Relaxed structures: P213 PtAl(100) on P21/c ZrO2(11-1)

4 cells of PtAl(100) on 2 of ZrO2(11-1), with [011] along [101]; the film is strained by −1.3% and −4.9% in the plane and +3.4% along its normal. The learned potential PET-MAD placed the film on the substrate, for up to three pairs of terminations. DFT then relaxed up to 6 Å on each side of the interface, with the rest of the substrate held and the rest of the film rigid, and the same atoms of each slab alone.

The interface (40 Al, 96 O, 40 Pt and 48 Zr atoms), relaxed in r2SCAN+rVV10:
224
Lattice="6.7735 0 0 -0.2732 13.1328 0 0 0 44.8" pbc="T T F"
O 4.405 2.139 6.928
O 0.881 8.705 6.928
O 1.409 1.271 7.376
O 4.66 7.837 7.376
O 6.147 4.508 7.464
O 2.624 11.074 7.464
Zr 6.158 2.23 7.82
Zr 2.635 8.797 7.82
O 6.006 0.114 7.856
O 2.483 6.681 7.856
O 3.123 4.295 8.077
Zr 4.511 5.889 8.095
O 6.373 10.862 8.077
Zr 0.987 12.456 8.095
Zr 3.013 2.236 8.359
Zr 1.161 5.181 8.374
Zr 6.263 8.803 8.359
Zr 4.411 11.747 8.374
O 3.235 0.074 8.89
O 6.485 6.64 8.89
O 1.008 3.197 9.074
O 4.258 9.763 9.074
O 4.978 2.363 9.426
O 1.455 8.929 9.426
O 4.263 6.176 10.064
O 0.74 12.743 10.064
O 1.466 5.456 10.456
O 4.716 12.023 10.456
O 2.77 2.034 10.65
O 6.02 8.6 10.65
Zr 6.24 6.392 10.995
Zr 2.717 12.959 10.995
O 6.053 4.342 11.144
O 2.53 10.908 11.144
Zr 1.247 3.399 11.232
Zr 4.497 9.965 11.232
Zr 4.729 2.778 11.418
Zr 1.206 9.344 11.418
O 6.696 1.851 11.547
O 3.173 8.418 11.547
Zr 2.964 6.395 11.689
Zr 6.215 12.961 11.689
O 3.222 4.189 12.011
O 6.472 10.755 12.011
O 4.497 0.752 12.194
O 0.974 7.318 12.194
O 4.926 6.53 12.572
O 1.403 13.096 12.572
O 1.028 3.821 13.256
O 4.278 10.387 13.256
O 4.98 3.032 13.634
O 1.457 9.599 13.634
O 2.736 6.17 13.824
O 5.986 12.737 13.824
Zr 2.99 3.955 14.155
Zr 6.24 10.522 14.155
O 2.789 1.919 14.31
O 6.039 8.486 14.31
Zr 4.752 1.017 14.418
Zr 1.229 7.583 14.418
Zr 1.475 0.35 14.576
Zr 4.726 6.917 14.576
O -0.085 6.014 14.684
O 3.165 12.581 14.684
Zr 6.487 3.979 14.84
Zr 2.964 10.545 14.84
O -0.032 1.763 15.171
O 3.218 8.33 15.171
O 4.497 4.901 15.361
O 0.974 11.468 15.361
O 1.676 4.113 15.739
O 4.926 10.679 15.739
O 4.551 1.404 16.423
O 1.028 7.971 16.423
O 1.73 0.616 16.8
O 4.98 7.182 16.8
O 6.259 3.754 16.991
O 2.736 10.32 16.991
Zr 6.514 1.538 17.322
Zr 2.99 8.105 17.322
O 2.789 6.069 17.477
O 6.039 12.636 17.477
Zr 4.752 5.167 17.585
Zr 1.229 11.733 17.585
Zr 1.475 4.5 17.743
Zr 4.726 11.067 17.743
O 3.438 3.598 17.851
O -0.085 10.164 17.851
Zr 3.237 1.562 18.006
Zr 6.487 8.128 18.006
O -0.032 5.913 18.338
O 3.218 12.479 18.338
O 1.247 2.485 18.528
O 4.497 9.051 18.528
O 5.2 1.696 18.905
O 1.676 8.263 18.905
O 4.551 5.554 19.59
O 1.028 12.12 19.59
O 1.735 4.765 19.98
O 4.967 11.327 19.954
O 3.011 1.337 20.143
O 6.262 7.908 20.164
Zr 6.498 5.673 20.495
Zr 2.994 12.27 20.477
Zr 1.511 2.742 20.744
O 6.316 3.66 20.687
Zr 4.739 9.317 20.733
O 2.767 10.235 20.655
Zr 5.021 2.042 20.922
Zr 1.453 8.682 20.901
O 0.192 1.182 20.957
O 3.406 7.74 20.983
Zr 3.257 5.712 21.173
Zr 6.457 12.293 21.18
O 3.527 3.457 21.517
O -0.066 10.095 21.52
O 4.771 0.069 21.669
O 1.241 6.612 21.717
O 5.203 5.907 22.106
O 1.663 12.517 22.054
O 4.518 9.642 22.718
O 1.314 3.03 22.757
O 1.632 8.853 23.051
O 5.341 2.268 23.244
O 3.007 5.413 23.28
O 6.253 12.134 23.329
Zr 3.309 3.206 23.642
Zr 6.416 9.826 23.691
Zr 1.514 6.849 23.783
O 6.331 7.791 23.993
Zr 1.539 12.741 24.028
O 3.188 1.2 24.073
Zr 4.93 6.262 24.139
O 3.449 11.876 24.065
Zr 5.084 0.269 24.161
O 0.166 5.327 24.174
Zr 3.135 9.776 24.262
Zr 0.078 3.302 24.389
O 3.379 7.624 24.477
O 1.235 10.773 24.661
O 0.5 1.117 24.866
O 4.719 4.204 24.958
O 1.968 3.546 25.093
O 5.03 10.096 25.184
Al 0.781 1.052 26.709
Al 4.418 10.785 26.742
Al 4.383 4.355 26.785
Pt 1.984 9.946 26.915
Pt 5.287 0.018 26.989
Pt 2.001 3.294 27.136
Pt 5.381 6.664 27.113
Al 0.917 7.668 27.128
Pt 2.374 12.644 27.733
Al 3.628 8.37 27.843
Al 0.117 11.649 27.806
Al 3.747 1.776 27.882
Pt 6.031 2.759 27.875
Al 0.337 5.064 27.917
Pt 2.692 6.031 27.916
Pt 5.997 9.313 28.08
Pt 1.618 1.686 29.42
Al 2.457 10.613 29.372
Al 6.042 0.726 29.462
Al 2.631 3.997 29.484
Pt 4.985 4.961 29.517
Pt 4.794 11.557 29.473
Al 5.96 7.28 29.582
Pt 1.544 8.287 29.577
Al 3.341 0.026 30.373
Pt 4.335 2.339 30.446
Al 6.687 3.296 30.425
Al 3.247 6.596 30.425
Pt 4.194 8.939 30.442
Pt 0.733 12.225 30.407
Pt 0.909 5.614 30.459
Al 6.543 9.926 30.472
Pt 5.459 0.134 31.997
Al 1.045 1.111 31.965
Pt 2.013 3.405 31.999
Al 4.367 4.391 31.996
Pt 5.331 6.693 32.015
Al 0.914 7.688 32.014
Pt 1.881 10.003 31.978
Al 4.224 10.98 31.982
Pt 6.078 2.761 32.948
Pt 2.623 6.044 32.948
Pt 5.941 9.328 32.948
Pt 2.486 12.611 32.948
Al 3.742 1.794 32.953
Al 0.287 5.077 32.953
Al 3.606 8.361 32.953
Al 0.151 11.644 32.953
Al 6.059 0.735 34.504
Pt 1.643 1.718 34.489
Al 2.604 4.018 34.504
Pt 4.961 5.002 34.489
Al 5.923 7.301 34.504
Pt 1.506 8.285 34.489
Al 2.468 10.585 34.504
Pt 4.825 11.568 34.489
Pt 4.36 2.386 35.395
Pt 0.905 5.669 35.395
Pt 4.223 8.952 35.395
Pt 0.768 12.236 35.395
Al 3.386 0.064 35.489
Al -0.069 3.347 35.489
Al 3.25 6.63 35.489
Al -0.205 9.913 35.489
Pt 5.512 0.15 36.987
Pt 2.057 3.434 36.987
Pt 5.376 6.717 36.987
Pt 1.921 10 36.987
Al 1.088 1.136 37.118
Al 4.406 4.419 37.118
Al 0.951 7.702 37.118
Al 4.27 10.986 37.118
Al 3.747 1.787 37.924
Pt 6.083 2.789 37.901
Al 0.292 5.071 37.924
Pt 2.628 6.073 37.901
Al 3.611 8.354 37.924
Pt 5.946 9.356 37.901
Al 0.156 11.637 37.924
Pt 2.491 12.639 37.901

The strained slab of P213 PtAl(100) alone (40 Al and 40 Pt atoms), relaxed in r2SCAN+rVV10:
80
Lattice="6.7735 0 0 -0.2732 13.1328 0 0 0 24" pbc="T T F"
Pt 5.488 0.123 6.599
Al 0.998 1.117 6.556
Pt 2.033 3.407 6.599
Al 4.316 4.4 6.556
Pt 5.352 6.69 6.599
Al 0.861 7.683 6.556
Pt 1.897 9.973 6.599
Al 4.18 10.967 6.555
Al 3.747 1.806 7.353
Al 0.291 5.089 7.353
Al 3.61 8.372 7.353
Al 0.155 11.655 7.353
Pt 6.06 2.803 7.476
Pt 2.605 6.086 7.476
Pt 5.923 9.369 7.476
Pt 2.468 12.652 7.476
Al 6.045 0.732 9.009
Al 2.59 4.015 9.009
Al 5.909 7.298 9.009
Al 2.453 10.581 9.009
Pt 1.626 1.705 9.068
Pt 4.944 4.989 9.069
Pt 1.489 8.272 9.069
Pt 4.808 11.555 9.068
Al 3.34 0.039 9.971
Pt 4.312 2.348 9.961
Al 6.658 3.322 9.971
Pt 0.857 5.631 9.961
Al 3.203 6.605 9.971
Pt 4.175 8.914 9.961
Al 6.522 9.888 9.971
Pt 0.72 12.198 9.96
Pt 5.446 0.13 11.526
Al 1.02 1.112 11.534
Pt 1.991 3.413 11.526
Al 4.338 4.395 11.534
Pt 5.31 6.697 11.526
Al 0.883 7.679 11.534
Pt 1.855 9.98 11.526
Al 4.202 10.962 11.534
Al 3.715 1.791 12.484
Pt 6.051 2.758 12.48
Al 0.26 5.074 12.484
Pt 2.595 6.041 12.48
Al 3.578 8.358 12.484
Pt 5.914 9.325 12.48
Al 0.123 11.641 12.484
Pt 2.459 12.608 12.48
Al 6.032 0.732 14.035
Pt 1.615 1.716 14.02
Al 2.577 4.015 14.035
Pt 4.934 4.999 14.02
Al 5.895 7.298 14.035
Pt 1.479 8.282 14.02
Al 2.44 10.582 14.035
Pt 4.797 11.565 14.02
Pt 4.332 2.383 14.927
Pt 0.877 5.666 14.927
Pt 4.196 8.95 14.927
Pt 0.741 12.233 14.927
Al 3.359 0.061 15.02
Al 6.677 3.344 15.02
Al 3.222 6.627 15.02
Al 6.541 9.911 15.02
Pt 5.485 0.147 16.518
Pt 2.03 3.431 16.518
Pt 5.349 6.714 16.518
Pt 1.893 9.997 16.518
Al 1.06 1.133 16.649
Al 4.379 4.416 16.649
Al 0.924 7.7 16.649
Al 4.242 10.983 16.649
Pt 6.056 2.786 17.432
Pt 2.6 6.07 17.432
Pt 5.919 9.353 17.432
Pt 2.464 12.636 17.432
Al 3.72 1.784 17.456
Al 0.265 5.068 17.456
Al 3.583 8.351 17.456
Al 0.128 11.634 17.456
